Relaxed structures: Pm-3m NbO(100) on R3m NiS(11-20)

3 cells of NbO(100) on 3 of NiS(11-20), with [011] along [1-102]; the film is strained by +0.4% and −4.1% in the plane and +1.0% along its normal. The learned potential PET-MAD placed the film on the substrate, for up to three pairs of terminations. DFT then relaxed up to 6 Å on each side of the interface, with the rest of the substrate held and the rest of the film rigid, and the same atoms of each slab alone.

The interface (27 Nb, 27 Ni, 27 O and 27 S atoms), relaxed in r2SCAN+rVV10:
108
Lattice="2.0784 5.4683 0 -7.2745 5.4683 0 0 0 40.32" pbc="T T F"
S 0.057 0.907 7.299
S -4.1 6.375 7.299
S -0.982 6.375 7.299
Ni -5.696 4.934 8.059
Ni -2.579 4.934 8.059
Ni 0.539 4.934 8.059
Ni -1.423 1.765 8.684
Ni -5.58 7.233 8.684
Ni -2.462 7.233 8.684
S -4.158 3.82 9.009
S -1.04 3.82 9.009
S -5.197 9.288 9.009
S -5.711 6.413 10.697
S -2.593 6.413 10.697
S 0.525 6.413 10.697
Ni -4.19 4.749 11.033
Ni -1.073 4.749 11.033
Ni -5.229 10.217 11.033
Ni -0.004 1.44 12.265
S -2.671 3.628 12.265
S 0.446 3.628 12.265
Ni -4.16 6.908 12.265
Ni -1.043 6.908 12.265
S -3.71 9.097 12.265
Ni -4.16 4.748 13.511
Ni -1.043 4.748 13.511
Ni -5.199 10.217 13.511
S -5.789 6.388 13.858
S -2.671 6.388 13.858
S 0.447 6.388 13.858
S -0.576 3.629 15.389
S -3.701 3.675 15.419
S -4.736 9.112 15.42
Ni -2.1 2.028 15.718
Ni -6.211 7.488 15.776
Ni -3.136 7.495 15.758
S -0.585 0.913 16.925
Ni -5.144 4.148 17.03
Ni -2.045 4.188 16.964
Ni 1.037 4.2 16.981
S -1.643 6.36 16.96
S -4.782 6.357 17.126
Ni -2.078 2.037 18.17
Ni -3.147 7.412 18.262
Ni -6.265 7.566 18.296
S -0.607 3.687 18.6
S -4.583 9.186 18.636
S -3.684 3.49 18.729
Ni -6.802 5.44 19.865
S 0.491 6.233 19.89
S -2.802 6.153 20.136
Ni -1.027 4.858 20.407
Ni -3.075 9.028 20.503
S -6.176 7.347 20.616
Nb -3.087 4.404 22.076
Nb -2.066 7.098 22.211
O -2.256 2.54 22.339
Nb -0.309 3.326 22.25
Nb -5.864 5.248 22.301
Nb 0.7 6.139 22.252
Nb -4.752 7.997 22.447
O 1.569 4.313 22.481
O -3.988 6.144 22.659
Nb 0.519 1.602 24.417
O -0.339 3.43 24.392
O -3.065 4.334 24.364
O -5.893 5.245 24.445
Nb -1.186 5.264 24.365
O 0.705 6.18 24.44
O -2.052 7.079 24.411
Nb -2.849 8.928 24.408
O -4.816 8.019 24.49
O -2.22 2.526 26.489
Nb -0.318 3.443 26.529
Nb -3.088 4.346 26.543
O 1.587 4.349 26.491
Nb -5.857 5.259 26.546
O -3.951 6.169 26.485
Nb -2.049 7.08 26.53
Nb 0.703 6.163 26.552
Nb -4.826 7.987 26.572
Nb 0.547 1.614 28.586
Nb -1.185 5.259 28.586
Nb -2.917 8.905 28.586
O -0.322 3.437 28.666
O -3.092 4.349 28.657
O -5.864 5.259 28.666
O 0.719 6.171 28.657
O -2.054 7.082 28.666
O -4.824 7.994 28.657
O -2.225 2.524 30.673
O 1.586 4.347 30.673
O -3.957 6.17 30.673
Nb -0.315 3.429 30.86
Nb -3.093 4.347 30.887
Nb -5.857 5.252 30.86
Nb 0.718 6.17 30.887
Nb -2.047 7.075 30.86
Nb -4.825 7.993 30.887
Nb 0.55 1.62 32.781
Nb -1.182 5.265 32.781
Nb -2.914 8.911 32.781
O -0.321 3.438 32.93
O -3.094 4.349 32.9
O -5.864 5.26 32.93
O 0.717 6.172 32.9
O -2.053 7.083 32.93
O -4.825 7.994 32.9

The strained slab of Pm-3m NbO(100) alone (27 Nb and 27 O atoms), relaxed in r2SCAN+rVV10:
54
Lattice="2.0784 5.4683 0 -7.2745 5.4683 0 0 0 25.6" pbc="T T F"
O -2.024 2.6 7.176
O -3.756 6.245 7.176
O -5.488 9.891 7.176
Nb -0.119 3.51 7.793
Nb -5.661 5.333 7.793
Nb -1.851 7.156 7.793
Nb -2.891 4.422 7.855
Nb 0.92 6.244 7.855
Nb -4.623 8.067 7.855
Nb -0.985 5.334 9.743
Nb -6.528 7.157 9.743
Nb -2.717 8.979 9.743
O -0.12 3.51 9.922
O -2.891 4.422 9.925
O -5.663 5.333 9.922
O 0.92 6.245 9.925
O -1.852 7.156 9.922
O -4.623 8.068 9.925
O -2.025 2.599 11.961
Nb -0.12 3.51 12.021
Nb -5.662 5.333 12.021
O -3.757 6.245 11.961
Nb -1.852 7.156 12.021
O -5.489 9.89 11.961
Nb -2.891 4.421 12.063
Nb 0.919 6.244 12.063
Nb -4.623 8.067 12.063
O -2.892 4.423 14.149
Nb -0.984 5.333 14.077
O 0.919 6.246 14.149
Nb -6.527 7.156 14.077
O -4.623 8.069 14.149
Nb -2.716 8.979 14.077
O -0.122 3.511 14.157
O -5.664 5.334 14.157
O -1.854 7.156 14.157
O -2.024 2.599 16.164
O -3.756 6.244 16.164
O -5.488 9.89 16.164
Nb -0.115 3.504 16.351
Nb -2.893 4.421 16.378
Nb -5.657 5.327 16.351
Nb 0.918 6.244 16.378
Nb -1.847 7.149 16.351
Nb -4.625 8.067 16.378
Nb -0.982 5.339 18.273
Nb -6.524 7.162 18.273
Nb -2.714 8.985 18.273
O -0.121 3.512 18.421
O -2.893 4.423 18.391
O -5.664 5.335 18.421
O 0.917 6.246 18.391
O -1.853 7.157 18.421
O -4.625 8.069 18.391

The interface (27 Nb, 27 Ni, 27 O and 27 S atoms), relaxed in r2SCAN+rVV10:
108
Lattice="2.0784 5.4683 0 -7.2745 5.4683 0 0 0 38.4" pbc="T T F"
S -4.47 3.625 6.58
S -1.353 3.625 6.58
S -5.509 9.094 6.58
Ni -2.939 2.309 7.232
Ni 0.179 2.309 7.232
Ni -3.978 7.778 7.232
S -5.582 6.426 8.133
S -2.464 6.426 8.133
S 0.654 6.426 8.133
Ni -4.292 4.643 8.548
Ni -1.174 4.643 8.548
Ni -5.331 10.111 8.548
Ni 0.06 1.426 9.796
S -2.753 3.626 9.831
S 0.365 3.626 9.831
Ni -4.096 6.894 9.796
Ni -0.979 6.894 9.796
S -3.792 9.094 9.831
Ni -4.197 4.761 11.043
Ni -1.079 4.761 11.043
Ni -5.236 10.229 11.043
S -5.789 6.388 11.393
S -2.671 6.388 11.393
S 0.447 6.388 11.393
S -3.71 3.654 12.941
S -0.593 3.654 12.941
S -4.75 9.122 12.941
Ni -2.082 2.014 13.288
Ni -6.239 7.483 13.288
Ni -3.121 7.483 13.288
S -0.602 0.892 14.529
Ni -5.209 4.163 14.529
Ni -2.071 4.168 14.546
Ni 1.033 4.169 14.53
S -4.74 6.354 14.518
S -1.633 6.355 14.56
Ni -2.078 2.013 15.796
Ni -6.251 7.476 15.756
Ni -3.116 7.471 15.794
S -3.7 3.638 16.11
S -4.763 9.093 16.124
S -0.571 3.651 16.174
S -5.81 6.278 17.548
S 0.469 6.402 17.737
S -2.688 6.384 17.767
Ni -4.171 4.738 18.008
Ni -5.24 10.246 18.028
Ni -0.981 4.814 18.096
S -2.61 3.561 19.072
Ni -4.431 6.853 19.139
S -3.715 8.968 19.135
Ni 0.24 1.458 19.175
Ni -1.034 6.985 19.245
S 0.531 3.779 19.555
Nb -4.806 10.161 21.047
Nb -4.107 3.942 21.066
O -0.408 1.135 21.154
Nb -1.398 2.962 21.192
Nb -0.278 5.655 21.208
Nb -2.962 6.706 21.254
Nb -5.691 7.554 21.265
O -2.187 4.857 21.492
O -3.857 8.475 21.732
O -1.277 2.979 23.321
O -4.033 3.917 23.306
Nb 0.621 3.899 23.268
Nb -4.939 5.699 23.335
O -0.25 5.727 23.324
Nb -1.111 7.569 23.278
O -4.791 10.335 23.311
O -3.013 6.619 23.367
O -5.843 7.516 23.365
O -0.432 1.165 25.401
Nb -4.064 3.907 25.434
O -2.156 4.81 25.393
Nb -0.256 5.721 25.442
Nb -5.801 7.544 25.438
O -3.893 8.458 25.384
Nb -4.763 10.28 25.439
Nb -1.299 2.984 25.458
Nb -3.033 6.63 25.452
Nb 0.61 3.899 27.484
Nb -4.932 5.722 27.484
Nb -1.122 7.545 27.484
O -1.297 2.989 27.555
O -4.069 3.9 27.564
O -0.259 5.723 27.564
O -3.029 6.635 27.555
O -5.802 7.545 27.564
O -4.761 10.28 27.555
O -0.43 1.165 29.571
O -2.162 4.81 29.571
O -3.894 8.456 29.571
Nb -1.298 2.987 29.785
Nb -4.063 3.893 29.758
Nb -0.252 5.715 29.758
Nb -3.03 6.633 29.785
Nb -5.795 7.538 29.758
Nb -4.762 10.279 29.785
Nb 0.613 3.905 31.68
Nb -4.929 5.728 31.68
Nb -1.119 7.551 31.68
O -1.299 2.989 31.798
O -4.069 3.901 31.828
O -0.259 5.724 31.828
O -3.031 6.635 31.798
O -5.801 7.546 31.828
O -4.763 10.28 31.798

The interface (27 Nb, 27 Ni, 27 O and 27 S atoms), relaxed in r2SCAN+rVV10:
108
Lattice="2.0784 5.4683 0 -7.2745 5.4683 0 0 0 40.32" pbc="T T F"
S -6.166 6.144 7.361
S -3.049 6.144 7.361
S 0.069 6.144 7.361
Ni -4.642 4.707 7.994
Ni -1.525 4.707 7.994
Ni 1.593 4.707 7.994
S -3.1 3.534 8.915
S 0.018 3.534 8.915
S -4.139 9.002 8.915
Ni -0.121 1.38 9.117
Ni -4.278 6.848 9.117
Ni -1.16 6.848 9.117
Ni -4.148 4.801 10.459
Ni -1.03 4.801 10.459
Ni -5.187 10.269 10.459
S -5.815 6.415 10.681
S -2.697 6.415 10.681
S 0.42 6.415 10.681
S -3.71 3.654 12.263
S -0.593 3.654 12.263
S -4.75 9.122 12.263
Ni -2.082 2.014 12.61
Ni -6.239 7.483 12.61
Ni -3.121 7.483 12.61
S -0.593 0.894 13.857
Ni -5.2 4.174 13.857
Ni -2.082 4.174 13.857
Ni 1.036 4.174 13.857
S -4.75 6.362 13.857
S -1.632 6.362 13.857
Ni -2.082 2.014 15.104
Ni -6.239 7.483 15.104
Ni -3.121 7.483 15.104
S -3.717 3.664 15.438
S -4.732 9.144 15.435
S -0.599 3.606 15.531
S 0.432 6.212 17.006
S -2.718 6.387 17.001
S -5.814 6.556 17.042
Ni -5.068 10.325 17.238
Ni -1.151 4.742 17.347
Ni -4.264 4.789 17.302
S -2.809 3.594 18.489
Ni -1.028 6.878 18.535
Ni -0.036 1.478 18.556
Ni -4.244 6.895 18.552
S -4.033 9.073 18.708
Ni -4.32 4.51 19.781
S 0.106 3.559 19.866
Ni -5.382 10.282 19.907
S -2.604 6.586 20.045
S -1.509 1.173 20.158
Ni -1.878 4.505 20.316
S -5.704 6.13 20.311
Nb -0.692 2.618 22.083
Nb 0.347 5.286 22.167
Nb -4.057 9.892 22.217
Nb -3.401 3.543 22.319
Nb -2.43 6.27 22.384
O 1.27 3.477 22.498
Nb -5.24 7.116 22.492
O -0.544 7.162 22.523
O -4.261 5.328 22.711
Nb 0.17 0.753 24.349
O -0.659 2.576 24.392
Nb -1.501 4.394 24.371
O 0.371 5.318 24.391
Nb -3.245 8.074 24.43
O -4.147 9.869 24.418
O -3.424 3.501 24.467
O -2.375 6.232 24.503
O -5.157 7.145 24.544
Nb -0.661 2.585 26.538
O 1.245 3.497 26.487
O -4.295 5.319 26.5
O -0.485 7.141 26.497
Nb -4.127 9.882 26.542
Nb -3.42 3.503 26.578
Nb 0.377 5.317 26.559
Nb -2.383 6.223 26.568
Nb -5.173 7.135 26.599
Nb 0.207 0.76 28.606
Nb -1.525 4.406 28.606
Nb -3.257 8.051 28.606
O -0.663 2.583 28.686
O -3.432 3.495 28.678
O 0.378 5.318 28.678
O -2.395 6.229 28.686
O -5.164 7.141 28.678
O -4.127 9.874 28.686
O 1.245 3.494 30.693
O -4.297 5.317 30.693
O -0.487 7.139 30.693
Nb -0.656 2.576 30.88
Nb -3.434 3.494 30.907
Nb 0.377 5.317 30.907
Nb -2.388 6.222 30.88
Nb -5.165 7.139 30.907
Nb -4.12 9.867 30.88
Nb 0.21 0.766 32.802
Nb -1.522 4.412 32.802
Nb -3.254 8.057 32.802
O -3.434 3.496 32.92
O 0.376 5.318 32.92
O -5.166 7.141 32.92
O -0.662 2.584 32.951
O -2.394 6.23 32.951
O -4.126 9.875 32.951
